Relaxed structures from a DFT study of these cases:
- tricarbonyl(trimethylenemethane)ruthenium adsorbed on a full inhibitor layer of methanesulfonic acid (bound by MeSO3H → CH3SO3* + ½ H2; 5.4 per nm²) on bare Cu(111)
- the reaction [CH3O3S]* + Ru(tmm)(CO)3 → [CH3O3S]Ru(tmm)(CO)2* + CO (Ru(tmm)(CO)3 = tricarbonyl(trimethylenemethane)ruthenium) at a full inhibitor layer of methanesulfonic acid (bound by MeSO3H → CH3SO3* + ½ H2; 5.4 per nm²) on bare Cu(111)
- the reaction Ru(tmm)(CO)3 → Ru(tmm)(CO)2* + CO* (Ru(tmm)(CO)3 = tricarbonyl(trimethylenemethane)ruthenium) at a full inhibitor layer of methanesulfonic acid (bound by MeSO3H → CH3SO3* + ½ H2; 5.4 per nm²) on bare Cu(111)
- tricarbonyl(trimethylenemethane)ruthenium adsorbed on a full inhibitor layer of methanesulfonic acid (bound by MeSO3H → CH3SO3* + ½ H2; 5.4 per nm²), less one molecule per cell, on bare Cu(111)
- the reaction [CH3O3S]* + Ru(tmm)(CO)3 → [CH3O3S]Ru(tmm)(CO)2* + CO (Ru(tmm)(CO)3 = tricarbonyl(trimethylenemethane)ruthenium) at a full inhibitor layer of methanesulfonic acid (bound by MeSO3H → CH3SO3* + ½ H2; 5.4 per nm²), less one molecule per cell, on bare Cu(111)
- the reaction Ru(tmm)(CO)3 → Ru(tmm)(CO)2* + CO* (Ru(tmm)(CO)3 = tricarbonyl(trimethylenemethane)ruthenium) at a full inhibitor layer of methanesulfonic acid (bound by MeSO3H → CH3SO3* + ½ H2; 5.4 per nm²), less one molecule per cell, on bare Cu(111)

They can include metastable forms and reference structures, such as a clean host or a free molecule. Learned potentials proposed many of the starting structures, and made any amorphous part.

A slab (C15Cu108H30O27RuS8), relaxed in r2SCAN+rVV10 with the first 54 atoms held:
189
Lattice="13.0813 0 0 -6.5407 11.3288 0 0 0 30" pbc="T T F"
Cu 2.907 0 6
Cu 7.267 0 6
Cu 11.628 0 6
Cu 0.727 1.259 6
Cu 5.087 1.259 6
Cu 9.448 1.259 6
Cu -1.454 2.518 6
Cu 2.907 2.518 6
Cu 7.267 2.518 6
Cu 0.727 3.776 6
Cu 5.087 3.776 6
Cu 9.448 3.776 6
Cu -1.454 5.035 6
Cu 2.907 5.035 6
Cu 7.267 5.035 6
Cu -3.634 6.294 6
Cu 0.727 6.294 6
Cu 5.087 6.294 6
Cu -1.454 7.553 6
Cu 2.907 7.553 6
Cu 7.267 7.553 6
Cu -3.634 8.811 6
Cu 0.727 8.811 6
Cu 5.087 8.811 6
Cu -5.814 10.07 6
Cu -1.453 10.07 6
Cu 2.907 10.07 6
Cu 1.454 0 8.056
Cu 5.814 0 8.056
Cu 10.174 0 8.056
Cu -0.727 1.259 8.056
Cu 3.634 1.259 8.056
Cu 7.994 1.259 8.056
Cu 1.454 2.518 8.056
Cu 5.814 2.518 8.056
Cu 10.174 2.518 8.056
Cu -0.727 3.776 8.056
Cu 3.634 3.776 8.056
Cu 7.994 3.776 8.056
Cu -2.907 5.035 8.056
Cu 1.454 5.035 8.056
Cu 5.814 5.035 8.056
Cu -0.727 6.294 8.056
Cu 3.634 6.294 8.056
Cu 7.994 6.294 8.056
Cu -2.907 7.553 8.056
Cu 1.454 7.553 8.056
Cu 5.814 7.553 8.056
Cu -5.087 8.811 8.056
Cu -0.727 8.811 8.056
Cu 3.634 8.811 8.056
Cu -2.907 10.07 8.056
Cu 1.454 10.07 8.056
Cu 5.814 10.07 8.056
Cu 10.891 1.244 10.128
Cu 2.169 1.261 10.097
Cu 6.526 1.254 10.124
Cu -0.004 2.496 10.135
Cu 4.347 2.517 10.127
Cu 8.709 2.49 10.104
Cu 10.89 3.744 10.116
Cu 2.168 3.768 10.108
Cu 6.53 3.757 10.132
Cu -0.01 5.003 10.126
Cu 4.344 5.02 10.135
Cu 8.714 4.997 10.098
Cu -2.172 6.275 10.085
Cu 2.171 6.271 10.133
Cu 6.525 6.263 10.096
Cu -0.01 7.521 10.09
Cu 4.336 7.526 10.092
Cu 8.718 7.528 10.069
Cu -2.197 8.8 10.108
Cu 2.181 8.794 10.09
Cu 6.533 8.798 10.084
Cu -4.386 10.039 10.105
Cu -0.015 10.067 10.093
Cu 4.338 10.066 10.094
Cu -2.173 11.32 10.087
Cu 2.172 11.318 10.125
Cu 6.533 11.307 10.132
Cu 0.704 8.793 12.045
Cu 5.079 8.793 12.047
Cu -3.647 11.289 12.046
Cu 5.029 1.277 12.14
Cu 9.441 3.753 12.147
Cu -1.5 4.984 12.118
Cu 7.318 5.031 12.132
Cu 0.72 6.273 12.136
Cu 5.071 6.327 12.129
Cu 9.451 6.264 12.054
Cu 2.887 7.53 12.147
Cu 7.259 7.519 12.057
Cu -1.474 7.558 12.101
Cu -3.662 8.784 12.128
Cu -1.495 10.039 12.129
Cu 2.885 10.042 12.136
Cu 0.715 11.308 12.116
Cu 5.054 11.277 12.13
Cu 0.779 1.198 12.155
Cu 9.444 1.241 12.169
Cu -1.438 2.5 12.156
Cu 2.892 2.486 12.151
Cu 7.256 2.499 12.161
Cu 0.722 3.748 12.169
Cu 5.096 3.771 12.168
Cu 2.908 5.009 12.179
Cu 7.245 10.02 12.191
O 8.796 2.521 13.793
O 2.203 3.766 13.809
O -4.206 7.94 13.956
O 11.627 0.008 14.147
O 7.124 0.122 14.115
O -1.688 5.131 14.147
O 0.526 6.154 14.147
O -1.464 7.549 14.126
O 2.813 7.577 14.108
O 2.792 9.995 14.091
O 0.748 1.071 14.223
O 4.932 1.189 14.206
O -1.281 2.427 14.202
O 5.182 4.025 14.179
O 7.346 5.152 14.186
O 5.303 6.464 14.154
O 6.957 9.398 14.184
O -1.439 10.101 14.166
S 5.745 0.023 14.607
S 12.407 1.156 14.632
S 5.934 5.215 14.627
S -0.871 6.283 14.582
S 8.017 8.68 14.93
S 2.655 8.791 14.939
H -3.759 10.641 14.888
S 8.666 2.4 15.333
S 2.127 3.931 15.349
H 4.952 8.838 15.405
H 2.608 1.647 15.611
H 9.129 4.698 15.584
O 7.281 2.57 15.713
H 4.081 2.663 15.698
H 10.596 3.681 15.734
O 1.454 8.788 15.746
C -4.04 9.92 15.654
O 9.322 1.207 15.805
O 0.763 3.754 15.798
O 2.795 5.136 15.768
C 3.042 2.567 15.997
C 9.547 3.781 15.993
O 7.528 7.855 16.001
C 4.05 8.818 16.013
H -3.16 9.422 16.055
C -0.883 6.342 16.328
C 12.371 1.08 16.382
C 5.887 5.236 16.374
H -4.619 10.395 16.444
C -0.705 11.285 16.353
H 4.832 5.291 16.64
H -1.919 6.442 16.649
H -0.298 7.219 16.594
H 4.014 7.92 16.627
H 3.968 9.718 16.622
H -0.109 10.403 16.584
H 12.796 0.117 16.664
H 6.33 0.869 16.678
H 11.323 1.142 16.671
H 6.349 4.31 16.708
H -0.417 5.428 16.691
H 6.44 6.117 16.692
H -1.716 11.201 16.748
H -0.122 1.916 16.753
H 2.927 2.63 17.079
H 9.392 3.727 17.071
H 1.74 7.204 17.453
H 2.015 9.501 18.263
C 1.976 6.853 18.449
O -1.635 8.851 18.439
H 2.124 5.785 18.554
C -0.76 8.415 19.042
C 2.27 9.112 19.242
C 2.648 7.735 19.349
H 2.665 9.82 19.96
Ru 0.697 7.75 20.076
C -0.121 6.101 20.599
C 2.797 7.247 20.684
H 2.969 6.188 20.835
O -0.589 5.094 20.877
H 3.197 7.908 21.443
C 0.283 8.758 21.648
O 0.074 9.366 22.595

A slab (C15Cu108H30O27RuS8), relaxed in r2SCAN+rVV10 with the first 54 atoms held:
189
Lattice="13.0813 0 0 -6.5407 11.3288 0 0 0 30" pbc="T T F"
Cu 2.907 0 6
Cu 7.267 0 6
Cu 11.628 0 6
Cu 0.727 1.259 6
Cu 5.087 1.259 6
Cu 9.448 1.259 6
Cu -1.454 2.518 6
Cu 2.907 2.518 6
Cu 7.267 2.518 6
Cu 0.727 3.776 6
Cu 5.087 3.776 6
Cu 9.448 3.776 6
Cu -1.454 5.035 6
Cu 2.907 5.035 6
Cu 7.267 5.035 6
Cu -3.634 6.294 6
Cu 0.727 6.294 6
Cu 5.087 6.294 6
Cu -1.454 7.553 6
Cu 2.907 7.553 6
Cu 7.267 7.553 6
Cu -3.634 8.811 6
Cu 0.727 8.811 6
Cu 5.087 8.811 6
Cu -5.814 10.07 6
Cu -1.453 10.07 6
Cu 2.907 10.07 6
Cu 1.454 0 8.056
Cu 5.814 0 8.056
Cu 10.174 0 8.056
Cu -0.727 1.259 8.056
Cu 3.634 1.259 8.056
Cu 7.994 1.259 8.056
Cu 1.454 2.518 8.056
Cu 5.814 2.518 8.056
Cu 10.174 2.518 8.056
Cu -0.727 3.776 8.056
Cu 3.634 3.776 8.056
Cu 7.994 3.776 8.056
Cu -2.907 5.035 8.056
Cu 1.454 5.035 8.056
Cu 5.814 5.035 8.056
Cu -0.727 6.294 8.056
Cu 3.634 6.294 8.056
Cu 7.994 6.294 8.056
Cu -2.907 7.553 8.056
Cu 1.454 7.553 8.056
Cu 5.814 7.553 8.056
Cu -5.087 8.811 8.056
Cu -0.727 8.811 8.056
Cu 3.634 8.811 8.056
Cu -2.907 10.07 8.056
Cu 1.454 10.07 8.056
Cu 5.814 10.07 8.056
Cu 10.888 1.232 10.133
Cu 2.17 1.261 10.096
Cu 6.528 1.253 10.126
Cu -0.012 2.502 10.128
Cu 4.347 2.521 10.117
Cu 8.708 2.486 10.106
Cu 10.887 3.74 10.118
Cu 2.167 3.772 10.102
Cu 6.528 3.756 10.134
Cu -0.01 5.008 10.126
Cu 4.347 5.023 10.131
Cu 8.709 4.993 10.096
Cu -2.172 6.268 10.084
Cu 2.173 6.277 10.139
Cu 6.532 6.275 10.113
Cu -0.01 7.522 10.091
Cu 4.337 7.53 10.096
Cu 8.71 7.52 10.067
Cu -2.192 8.793 10.092
Cu 2.182 8.793 10.093
Cu 6.548 8.799 10.113
Cu -4.376 10.05 10.09
Cu -0.015 10.066 10.094
Cu 4.339 10.061 10.093
Cu -2.176 11.32 10.084
Cu 2.166 11.316 10.128
Cu 6.537 11.308 10.128
Cu 9.459 6.244 12.046
Cu 0.698 8.793 12.048
Cu 0.773 1.235 12.129
Cu 5.029 1.282 12.122
Cu 2.894 2.501 12.136
Cu 9.435 3.741 12.145
Cu -1.497 4.969 12.129
Cu 7.314 5.02 12.131
Cu 0.714 6.286 12.14
Cu 5.071 6.327 12.121
Cu -1.485 7.549 12.103
Cu 7.268 7.533 12.129
Cu -3.652 8.766 12.073
Cu 5.101 8.794 12.06
Cu -1.505 10.026 12.111
Cu 2.889 10.047 12.129
Cu -3.641 11.302 12.054
Cu 0.697 11.297 12.135
Cu 5.076 11.254 12.132
Cu 9.439 1.228 12.173
Cu 7.253 2.49 12.169
Cu 11.623 2.486 12.156
Cu 0.715 3.762 12.159
Cu 5.09 3.767 12.167
Cu 2.906 5.023 12.171
Cu 2.889 7.543 12.167
Cu -5.797 10.048 12.203
O 8.72 2.47 13.802
O 2.206 3.796 13.798
O 8.494 7.697 13.891
O 7.01 0.044 14.139
O 5.251 6.407 14.126
O -1.58 7.502 14.144
O 2.844 7.64 14.135
O 2.768 10.056 14.076
O 4.876 1.218 14.178
O 0.736 1.279 14.164
O 11.616 2.293 14.196
O 5.151 3.974 14.207
O -1.628 5.076 14.176
O 7.309 5.103 14.18
O 0.511 6.249 14.153
O -5.072 10.034 14.244
O -1.626 10.125 14.153
O 5.283 11.193 14.151
S 5.619 0.016 14.599
S 12.419 1.132 14.615
S 5.897 5.177 14.617
S -0.888 6.281 14.597
S -5.01 8.719 14.909
S 2.547 8.859 14.923
S 8.623 2.343 15.345
S 2.096 3.922 15.332
H 2.552 1.619 15.544
H 9.094 4.639 15.568
O 6.883 8.348 15.632
O 1.257 8.832 15.576
H -2.759 8.961 15.57
H 4.016 2.632 15.75
H 10.564 3.625 15.714
O 0.716 3.785 15.745
H 4.765 8.995 15.657
O 9.286 1.15 15.805
O 7.246 2.52 15.758
O 2.785 5.101 15.799
C 2.961 2.526 15.984
C 9.518 3.727 15.984
C -3.699 8.79 16.086
C 3.798 8.953 16.153
C -0.874 6.338 16.346
C -0.877 11.285 16.349
C 12.424 1.054 16.362
C 5.886 5.275 16.363
H 12.976 0.155 16.633
H 6.413 6.192 16.622
H -0.357 7.256 16.619
H -3.702 7.84 16.617
H -0.313 10.387 16.601
H 6.182 0.855 16.679
H 11.38 0.989 16.667
H -0.18 1.96 16.727
H 6.38 4.381 16.738
H 4.839 5.325 16.656
H -0.332 5.456 16.681
H -1.906 6.329 16.692
H 3.607 9.859 16.727
H -1.902 11.244 16.712
H 3.722 8.063 16.775
H -3.942 9.599 16.776
H 2.781 2.554 17.06
H 9.378 3.682 17.064
H 1.865 6.457 17.41
H 3.226 4.671 18.336
C 1.928 6.973 18.361
H 1.559 7.992 18.382
O -0.391 3.606 18.728
C 0.245 4.412 19.238
C 3.293 5.21 19.273
C 2.973 6.605 19.265
H 4.002 4.839 20.003
Ru 1.289 5.741 20.129
C -0.18 6.858 20.626
C 2.919 7.226 20.551
H 2.572 8.249 20.622
O -1.044 7.561 20.892
H 3.612 6.904 21.318
C 1.458 4.783 21.778
O 1.596 4.226 22.768

A slab (C8Cu108H24O24S8), relaxed in r2SCAN+rVV10 with the first 54 atoms held:
172
Lattice="13.0813 0 0 -6.5407 11.3288 0 0 0 25" pbc="T T F"
Cu 2.907 0 6
Cu 7.267 0 6
Cu 11.628 0 6
Cu 0.727 1.259 6
Cu 5.087 1.259 6
Cu 9.448 1.259 6
Cu -1.454 2.518 6
Cu 2.907 2.518 6
Cu 7.267 2.518 6
Cu 0.727 3.776 6
Cu 5.087 3.776 6
Cu 9.448 3.776 6
Cu -1.454 5.035 6
Cu 2.907 5.035 6
Cu 7.267 5.035 6
Cu -3.634 6.294 6
Cu 0.727 6.294 6
Cu 5.087 6.294 6
Cu -1.454 7.553 6
Cu 2.907 7.553 6
Cu 7.267 7.553 6
Cu -3.634 8.811 6
Cu 0.727 8.811 6
Cu 5.087 8.811 6
Cu -5.814 10.07 6
Cu -1.453 10.07 6
Cu 2.907 10.07 6
Cu 1.454 0 8.056
Cu 5.814 0 8.056
Cu 10.174 0 8.056
Cu -0.727 1.259 8.056
Cu 3.634 1.259 8.056
Cu 7.994 1.259 8.056
Cu 1.454 2.518 8.056
Cu 5.814 2.518 8.056
Cu 10.174 2.518 8.056
Cu -0.727 3.776 8.056
Cu 3.634 3.776 8.056
Cu 7.994 3.776 8.056
Cu -2.907 5.035 8.056
Cu 1.454 5.035 8.056
Cu 5.814 5.035 8.056
Cu -0.727 6.294 8.056
Cu 3.634 6.294 8.056
Cu 7.994 6.294 8.056
Cu -2.907 7.553 8.056
Cu 1.454 7.553 8.056
Cu 5.814 7.553 8.056
Cu -5.087 8.811 8.056
Cu -0.727 8.811 8.056
Cu 3.634 8.811 8.056
Cu -2.907 10.07 8.056
Cu 1.454 10.07 8.056
Cu 5.814 10.07 8.056
Cu 2.16 1.261 10.13
Cu 6.512 1.268 10.122
Cu 10.893 1.258 10.121
Cu -0.015 2.486 10.126
Cu 8.708 2.499 10.106
Cu 2.164 3.735 10.08
Cu 6.536 3.76 10.137
Cu 10.904 3.762 10.13
Cu -0.008 5.042 10.121
Cu 4.376 5.009 10.082
Cu 8.725 5.008 10.1
Cu -2.161 6.285 10.081
Cu 2.145 6.265 10.091
Cu 6.531 6.269 10.085
Cu 0.019 7.539 10.099
Cu 4.314 7.512 10.085
Cu 8.726 7.531 10.089
Cu -2.188 8.802 10.119
Cu 2.169 8.772 10.104
Cu 6.527 8.801 10.073
Cu -4.38 10.035 10.112
Cu -0.007 10.057 10.112
Cu 4.327 10.06 10.075
Cu -2.174 11.321 10.103
Cu 2.174 11.318 10.116
Cu 6.532 11.304 10.13
Cu 4.33 2.514 10.174
Cu 2.925 4.963 12.005
Cu 7.259 7.536 12.047
Cu 5.041 8.769 12.019
Cu 7.258 0.03 12.085
Cu 0.724 3.807 12.092
Cu 9.459 3.757 12.141
Cu -1.421 5.015 12.135
Cu 7.338 5.064 12.125
Cu -3.591 6.283 12.08
Cu 5.06 6.316 12.091
Cu 2.827 7.409 12.137
Cu -1.399 7.55 12.058
Cu 0.723 8.811 12.112
Cu 2.885 9.997 12.132
Cu -1.486 10.053 12.146
Cu 5.009 11.25 12.091
Cu -3.659 11.293 12.056
Cu 0.719 1.202 12.177
Cu 9.444 1.246 12.151
Cu 5.006 1.284 12.185
Cu -1.433 2.528 12.18
Cu 7.256 2.529 12.17
Cu 5.099 3.784 12.186
Cu -3.636 8.776 12.159
Cu 7.235 10.01 12.175
Cu 2.837 2.527 12.272
O 8.73 2.63 13.832
Cu 1.455 5.369 13.782
O 2.022 9.512 13.949
O -2.23 5.507 14.032
O -0.803 7.462 13.954
O 7.159 0.285 14.056
O 5.254 6.536 14.11
O -3.824 8.302 14.134
O 7.034 9.303 14.138
O 4.73 11.308 14.095
O 0.466 0.84 14.181
O 5.299 4.095 14.188
O 7.386 5.362 14.194
O 2.489 7.176 14.168
O -1.261 10.046 14.192
O 4.903 1.111 14.298
O 2.653 2.409 14.252
O 11.673 2.384 14.268
S 5.829 0.019 14.621
S 12.16 1.04 14.628
S 5.966 5.338 14.607
S -1.191 6.286 14.755
H -3.865 11.059 14.801
S 2.278 8.435 14.944
H 4.609 8.842 14.97
S -4.885 8.917 14.978
O -0.044 5.464 15.128
O 2.679 4.627 15.248
S 8.589 2.481 15.357
S 2.483 3.184 15.5
C -4.161 10.398 15.615
H 9.116 4.742 15.701
C 3.812 8.826 15.711
O 9.178 1.243 15.811
O 7.217 2.707 15.761
H 10.568 3.689 15.775
O 1.274 8.339 15.967
H 4.757 2.814 16.063
C 9.526 3.802 16.061
H -2.839 7.326 16.057
O 7.835 8.095 16.108
O 1.265 2.872 16.208
H 3.681 9.811 16.158
H -3.293 10.075 16.186
C -1.874 6.871 16.263
H -4.886 10.9 16.251
C 12.133 0.859 16.37
C 5.899 5.45 16.353
C -0.482 11.228 16.356
H 4 8.065 16.466
H 0.195 10.388 16.511
C 3.804 2.694 16.569
H 4.842 5.481 16.615
H 6.416 6.371 16.619
H 5.906 11.164 16.577
H 6.496 0.837 16.69
H 11.103 1.018 16.683
H -1.151 7.587 16.652
H -0.253 1.586 16.78
H 3.63 1.649 16.816
H 6.39 4.568 16.757
H -1.448 11.042 16.821
H -1.97 6.018 16.932
H 9.394 3.7 17.138
H 3.729 3.303 17.469

A slab (C15Cu108H30O27RuS8), relaxed in r2SCAN+rVV10 with the first 54 atoms held:
189
Lattice="13.0813 0 0 -6.5407 11.3288 0 0 0 30" pbc="T T F"
Cu 2.907 0 6
Cu 7.267 0 6
Cu 11.628 0 6
Cu 0.727 1.259 6
Cu 5.087 1.259 6
Cu 9.448 1.259 6
Cu -1.454 2.518 6
Cu 2.907 2.518 6
Cu 7.267 2.518 6
Cu 0.727 3.776 6
Cu 5.087 3.776 6
Cu 9.448 3.776 6
Cu -1.454 5.035 6
Cu 2.907 5.035 6
Cu 7.267 5.035 6
Cu -3.634 6.294 6
Cu 0.727 6.294 6
Cu 5.087 6.294 6
Cu -1.454 7.553 6
Cu 2.907 7.553 6
Cu 7.267 7.553 6
Cu -3.634 8.811 6
Cu 0.727 8.811 6
Cu 5.087 8.811 6
Cu -5.814 10.07 6
Cu -1.453 10.07 6
Cu 2.907 10.07 6
Cu 1.454 0 8.056
Cu 5.814 0 8.056
Cu 10.174 0 8.056
Cu -0.727 1.259 8.056
Cu 3.634 1.259 8.056
Cu 7.994 1.259 8.056
Cu 1.454 2.518 8.056
Cu 5.814 2.518 8.056
Cu 10.174 2.518 8.056
Cu -0.727 3.776 8.056
Cu 3.634 3.776 8.056
Cu 7.994 3.776 8.056
Cu -2.907 5.035 8.056
Cu 1.454 5.035 8.056
Cu 5.814 5.035 8.056
Cu -0.727 6.294 8.056
Cu 3.634 6.294 8.056
Cu 7.994 6.294 8.056
Cu -2.907 7.553 8.056
Cu 1.454 7.553 8.056
Cu 5.814 7.553 8.056
Cu -5.087 8.811 8.056
Cu -0.727 8.811 8.056
Cu 3.634 8.811 8.056
Cu -2.907 10.07 8.056
Cu 1.454 10.07 8.056
Cu 5.814 10.07 8.056
Cu 8.711 0.003 10.085
Cu 6.525 1.246 10.138
Cu 2.178 1.269 10.119
Cu 10.896 1.259 10.118
Cu -0.007 2.494 10.12
Cu 8.706 2.499 10.1
Cu 2.179 3.759 10.117
Cu 6.523 3.754 10.137
Cu 10.902 3.758 10.121
Cu -0.006 5.039 10.12
Cu 4.352 5.014 10.125
Cu 8.711 4.999 10.085
Cu -2.174 6.273 10.065
Cu 2.145 6.277 10.143
Cu 6.515 6.267 10.09
Cu 0.002 7.522 10.074
Cu 4.312 7.519 10.104
Cu 8.71 7.538 10.074
Cu -2.198 8.798 10.11
Cu 2.158 8.762 10.095
Cu 6.527 8.804 10.079
Cu -4.379 10.041 10.114
Cu -0.015 10.043 10.111
Cu 4.355 10.067 10.052
Cu -2.167 11.317 10.108
Cu 6.546 11.315 10.129
Cu 4.351 2.501 10.18
Cu 9.453 6.279 12.039
Cu -1.449 7.522 12.03
Cu 7.242 7.54 12.047
Cu 5.049 8.801 12.038
Cu 2.89 10.016 12.032
Cu 9.446 1.23 12.146
Cu 0.726 3.795 12.083
Cu 9.445 3.758 12.129
Cu -1.479 5.001 12.113
Cu 2.877 5.03 12.108
Cu 7.322 5.055 12.111
Cu 5.042 6.336 12.126
Cu 0.718 8.75 12.098
Cu -3.636 11.299 12.056
Cu 0.769 11.269 12.103
Cu 5.026 11.268 12.086
Cu 0.764 1.221 12.158
Cu 5.067 1.244 12.205
Cu -1.426 2.527 12.17
Cu 7.251 2.498 12.161
Cu 5.089 3.791 12.196
Cu 2.859 7.541 12.218
Cu -3.645 8.767 12.153
Cu -1.492 10.022 12.152
Cu 7.251 10.023 12.181
Cu 2.882 2.542 12.254
O -0.473 7.354 13.738
O 8.748 2.576 13.762
O 11.45 0.064 14.064
O -1.784 5.355 14.077
O 5.288 6.522 14.15
O -3.845 8.249 14.118
O 7.062 9.349 14.142
O 0.817 11.12 14.104
O 0.632 0.933 14.18
O 5.261 1.029 14.248
O 2.921 2.481 14.247
O 5.345 4.078 14.188
O 7.423 5.347 14.163
O 2.515 7.264 14.165
O -1.325 9.936 14.227
O -1.257 2.462 14.268
S 12.323 1.12 14.623
S 6.012 5.32 14.616
H 3.235 10.033 14.615
S -0.562 11.13 14.64
S -0.788 6.265 14.691
H -3.768 10.985 14.839
S -4.88 8.892 14.979
H 4.572 8.877 14.995
O 0.397 5.553 15.134
S 8.659 2.429 15.303
C 3.623 9.301 15.322
S 2.426 8.033 15.422
S 2.756 3.049 15.595
O 2.931 4.519 15.577
H 9.132 4.713 15.605
C -4.102 10.332 15.646
O 9.304 1.209 15.714
O 7.288 2.602 15.726
H 10.606 3.695 15.667
H -2.497 7.435 15.747
O 1.131 8.619 15.66
C 9.568 3.786 15.97
H 5.024 2.583 16.085
C -1.569 6.984 16.09
O 7.801 8.065 16.088
H -3.257 9.97 16.228
O 1.537 2.643 16.261
H 3.715 9.781 16.293
H -4.816 10.856 16.276
C 12.243 0.896 16.36
C 6 5.393 16.361
C -0.398 11.091 16.385
H -0.88 7.724 16.492
H 11.198 1.025 16.638
C 4.073 2.42 16.583
H 4.954 5.492 16.649
H 6.58 6.275 16.627
O 2.838 7.152 16.571
H 0.229 10.232 16.608
H 6.022 11.2 16.551
H 6.621 0.692 16.683
H 3.885 1.36 16.725
H 6.451 4.475 16.731
H -0.172 1.615 16.824
Cu 1.638 5.436 16.805
H -1.756 6.189 16.811
H -1.386 10.985 16.825
H 9.455 3.697 17.051
H 4.016 2.935 17.543
H 5.519 7.562 18.17
C 0.906 4.835 18.286
C 2.528 9.895 18.468
O 2.426 11.044 18.485
Ru 2.754 8.051 18.711
H 4.151 5.546 18.819
C 4.996 8.107 18.946
C 0.918 7.803 19.02
O 0.449 4.377 19.223
H 5.393 9.085 19.19
O -0.204 7.719 19.283
C 3.665 6.165 19.566
C 4.277 7.395 19.947
H 3.045 5.647 20.287
C 3.414 8.235 20.747
H 3.766 9.223 21.02
H 2.764 7.761 21.473
